Relaxed structures: P-3m1 SnS2(0001) on P63/m Ca5P3O12F(0001)

7 cells of SnS2(0001) on 1 of Ca5P3O12F(0001), with [1-540] along [11-20]; the film is strained by −3.9% and −3.9% in the plane and +3.9% along its normal. The learned potential PET-MAD placed the film on the substrate, for up to three pairs of terminations. DFT then relaxed up to 6 Å on each side of the interface, with the rest of the substrate held and the rest of the film rigid, and the same atoms of each slab alone.

The interface (30 Ca, 6 F, 72 O, 18 P, 56 S and 28 Sn atoms), relaxed in r2SCAN+rVV10:
210
Lattice="9.3198 0 0 -4.6599 8.0712 0 0 0 57.6" pbc="T T F"
Ca -0.002 5.385 6.878
O 0.599 2.979 7.023
O -2.385 6.06 7.023
O 1.78 7.106 7.029
F 9.316 0.003 8.138
O 5.794 1.25 8.178
O 2.843 2.431 8.17
O 5.342 4.39 8.174
P 1.505 3.161 8.263
P -2.68 5.188 8.266
P 1.169 7.797 8.269
Ca 2.273 0.076 8.367
Ca 8.113 1.938 8.368
O -1.429 4.275 8.435
O 1.674 4.7 8.428
Ca 3.584 6.063 8.369
O -0.251 7.175 8.43
O 0.726 2.654 9.501
O -2.732 6.121 9.501
O 1.994 7.368 9.507
Ca 4.656 2.688 9.75
Ca 0.002 5.382 10.091
O 2.745 0.689 10.494
O 7.361 2.03 10.497
O 3.88 5.354 10.495
P 3.574 0.254 11.712
O 4.924 0.996 11.668
Ca 1.086 2.004 11.717
P 7.316 2.968 11.711
O 3.061 3.311 11.667
O 5.997 3.764 11.663
O -0.786 3.91 11.728
P 3.091 4.85 11.712
O 1.667 5.435 11.73
Ca -3.469 6.124 11.718
O -0.881 6.799 11.726
Ca 2.382 8.01 11.719
F -4.657 8.069 11.74
O 2.783 0.693 12.954
O 7.328 2.063 12.954
O 3.869 5.314 12.954
Ca 4.66 2.69 13.437
Ca 0 5.381 13.427
O 0.791 2.757 13.91
O -2.668 6.008 13.91
O 1.877 7.378 13.91
F 0 0 15.147
Ca 2.283 0.06 15.147
O 5.542 1.277 15.147
Ca 8.126 1.947 15.147
O 2.995 2.633 15.147
P 1.577 3.216 15.147
O 5.443 4.161 15.147
O -1.344 4.298 15.147
O 1.61 4.758 15.147
P -2.663 5.098 15.147
Ca 3.571 6.064 15.147
O -0.266 7.086 15.147
P 1.086 7.828 15.147
O 0.791 2.757 16.384
O -2.668 6.008 16.384
O 1.877 7.378 16.384
Ca 4.66 2.69 16.857
Ca 0 5.381 16.867
O 2.783 0.693 17.339
O 7.328 2.063 17.339
O 3.869 5.314 17.339
F 0 0 18.577
P 3.574 0.243 18.577
O 4.926 0.985 18.577
Ca 1.089 2.007 18.577
P 7.323 2.974 18.577
O 3.05 3.313 18.577
O 6.004 3.774 18.577
O -0.783 3.91 18.577
P 3.083 4.855 18.577
O 1.665 5.438 18.577
Ca -3.466 6.124 18.577
O -0.882 6.794 18.577
Ca 2.377 8.011 18.577
O 2.783 0.693 19.814
O 7.328 2.063 19.814
O 3.869 5.314 19.814
Ca 4.66 2.69 20.296
Ca 0 5.381 20.287
O 0.791 2.757 20.769
O -2.668 6.008 20.769
O 1.877 7.378 20.769
F 0 0.001 21.999
Ca 2.282 0.053 22.001
O 5.537 1.272 22.001
Ca 8.132 1.95 22.002
O 2.993 2.639 22
P 1.568 3.223 22.013
O 5.45 4.158 21.999
P -2.654 5.102 22.013
Ca 3.566 6.068 22.002
P 1.085 7.817 22.014
O -1.334 4.307 22.054
O 1.597 4.763 22.052
O -0.263 7.072 22.053
O 0.775 2.729 23.233
O -2.689 6.036 23.232
O 1.911 7.378 23.233
Ca 4.659 2.691 23.646
Ca 0.001 5.377 23.965
O 2.661 0.694 24.209
O 7.388 1.955 24.211
O 3.931 5.411 24.21
O 4.897 0.898 25.298
O 2.988 3.376 25.301
O 6.09 3.789 25.299
Ca 1.079 2.01 25.361
Ca -3.457 6.125 25.362
Ca 2.374 7.998 25.362
P 3.482 0.269 25.451
P 7.342 2.878 25.454
P 3.153 4.915 25.453
O -0.68 3.676 25.56
O 1.813 5.642 25.557
O -1.134 6.817 25.554
F 4.658 8.067 25.612
O 2.851 0.958 26.679
O 7.056 1.986 26.68
O 4.068 5.116 26.68
Ca 4.658 2.686 26.881
S 5.31 0.744 29.229
S -0.647 1.907 29.249
S 2.644 3.067 29.229
S 5.987 4.212 29.231
S 3.298 6.544 29.248
S -2.69 7.642 29.247
S -0.013 5.364 29.251
Sn 3.306 1.133 30.729
Sn 6.653 2.284 30.734
Sn 3.981 4.606 30.734
Sn 0.631 3.444 30.776
Sn -1.998 5.768 30.776
Sn 1.329 6.883 30.775
Sn 4.647 8.056 30.771
S 4.646 2.674 32.23
S 7.299 0.383 32.276
S 1.337 1.523 32.274
S -1.367 3.829 32.276
S 1.993 4.962 32.276
S 5.305 6.119 32.275
S -0.667 7.307 32.274
S 5.307 0.753 35.379
S -0.684 1.907 35.379
S 2.644 3.06 35.379
S 5.973 4.213 35.379
S -0.019 5.366 35.379
S 3.31 6.519 35.379
S -2.681 7.672 35.379
Sn 3.31 1.14 36.895
Sn 6.638 2.293 36.895
Sn 0.647 3.446 36.895
Sn 3.975 4.599 36.895
Sn -2.016 5.752 36.895
Sn 1.312 6.905 36.895
Sn 4.641 8.058 36.895
S 7.302 0.372 38.411
S 1.311 1.525 38.411
S 4.64 2.678 38.411
S -1.352 3.831 38.411
S 1.977 4.984 38.411
S 5.305 6.137 38.411
S -0.686 7.29 38.411
S 5.307 0.753 41.535
S -0.684 1.907 41.535
S 2.644 3.06 41.535
S 5.973 4.213 41.535
S -0.019 5.366 41.535
S 3.31 6.519 41.535
S -2.681 7.672 41.535
Sn 3.31 1.14 43.052
Sn 6.638 2.293 43.052
Sn 0.647 3.446 43.052
Sn 3.975 4.599 43.052
Sn -2.016 5.752 43.052
Sn 1.312 6.905 43.052
Sn 4.641 8.058 43.052
S 7.302 0.372 44.567
S 1.311 1.525 44.567
S 4.64 2.678 44.567
S -1.352 3.831 44.567
S 1.977 4.984 44.567
S 5.305 6.137 44.567
S -0.686 7.29 44.567
S 5.307 0.757 47.71
S -0.684 1.91 47.71
S 2.644 3.063 47.71
S 5.973 4.216 47.71
S -0.019 5.369 47.71
S 3.31 6.522 47.71
S -2.682 7.675 47.71
Sn 3.311 1.143 49.225
Sn 6.64 2.296 49.225
Sn 0.649 3.449 49.225
Sn 3.977 4.602 49.225
Sn -2.014 5.755 49.225
Sn 1.314 6.908 49.225
Sn 4.643 8.061 49.225
S 7.304 0.374 50.74
S 1.313 1.527 50.74
S 4.641 2.68 50.74
S -1.35 3.833 50.74
S 1.979 4.986 50.74
S 5.307 6.139 50.74
S -0.684 7.292 50.74

The strained slab of P-3m1 SnS2(0001) alone (56 S and 28 Sn atoms), relaxed in r2SCAN+rVV10:
84
Lattice="9.3198 0 0 -4.6599 8.0712 0 0 0 34.56" pbc="T T F"
S 5.301 0.741 6.551
S -0.691 1.894 6.552
S 2.638 3.046 6.552
S 5.966 4.2 6.552
S -0.026 5.354 6.552
S 3.303 6.505 6.553
S -2.688 7.659 6.552
Sn 3.305 1.126 8.066
Sn 6.633 2.279 8.066
Sn 0.642 3.433 8.066
Sn 3.971 4.585 8.067
Sn -2.021 5.738 8.066
Sn 1.307 6.892 8.066
Sn 4.636 8.045 8.066
S 7.298 0.357 9.581
S 1.306 1.51 9.581
S 4.635 2.662 9.581
S -1.357 3.815 9.581
S 1.972 4.969 9.581
S 5.301 6.122 9.581
S -0.691 7.275 9.581
S 5.295 0.739 12.647
S -0.696 1.893 12.647
S 2.632 3.046 12.647
S 5.961 4.199 12.647
S -0.031 5.351 12.647
S 3.298 6.505 12.647
S -2.693 7.658 12.647
Sn 3.297 1.126 14.163
Sn 6.626 2.279 14.163
Sn 0.635 3.432 14.163
Sn 3.963 4.585 14.163
Sn -2.028 5.738 14.163
Sn 1.3 6.891 14.163
Sn 4.629 8.044 14.163
S 7.29 0.358 15.679
S 1.299 1.511 15.679
S 4.628 2.664 15.679
S -1.364 3.817 15.679
S 1.965 4.97 15.679
S 5.293 6.123 15.679
S -0.698 7.276 15.679
S 5.295 0.739 18.803
S -0.696 1.893 18.803
S 2.632 3.046 18.803
S 5.961 4.199 18.803
S -0.031 5.351 18.803
S 3.298 6.505 18.803
S -2.693 7.658 18.803
Sn 3.297 1.126 20.32
Sn 6.626 2.279 20.32
Sn 0.635 3.432 20.32
Sn 3.963 4.585 20.32
Sn -2.028 5.738 20.32
Sn 1.3 6.891 20.32
Sn 4.629 8.044 20.32
S 7.29 0.358 21.835
S 1.299 1.511 21.835
S 4.628 2.664 21.835
S -1.364 3.817 21.835
S 1.965 4.97 21.835
S 5.293 6.123 21.835
S -0.698 7.276 21.835
S 5.295 0.742 24.979
S -0.697 1.895 24.979
S 2.632 3.048 24.979
S 5.96 4.202 24.979
S -0.031 5.355 24.979
S 3.298 6.508 24.979
S -2.694 7.661 24.979
Sn 3.299 1.129 26.494
Sn 6.628 2.282 26.494
Sn 0.636 3.435 26.494
Sn 3.965 4.588 26.494
Sn -2.026 5.741 26.494
Sn 1.302 6.894 26.494
Sn 4.631 8.047 26.494
S 7.292 0.36 28.009
S 1.301 1.513 28.009
S 4.629 2.666 28.009
S -1.362 3.819 28.009
S 1.967 4.972 28.009
S 5.295 6.125 28.009
S -0.696 7.278 28.009
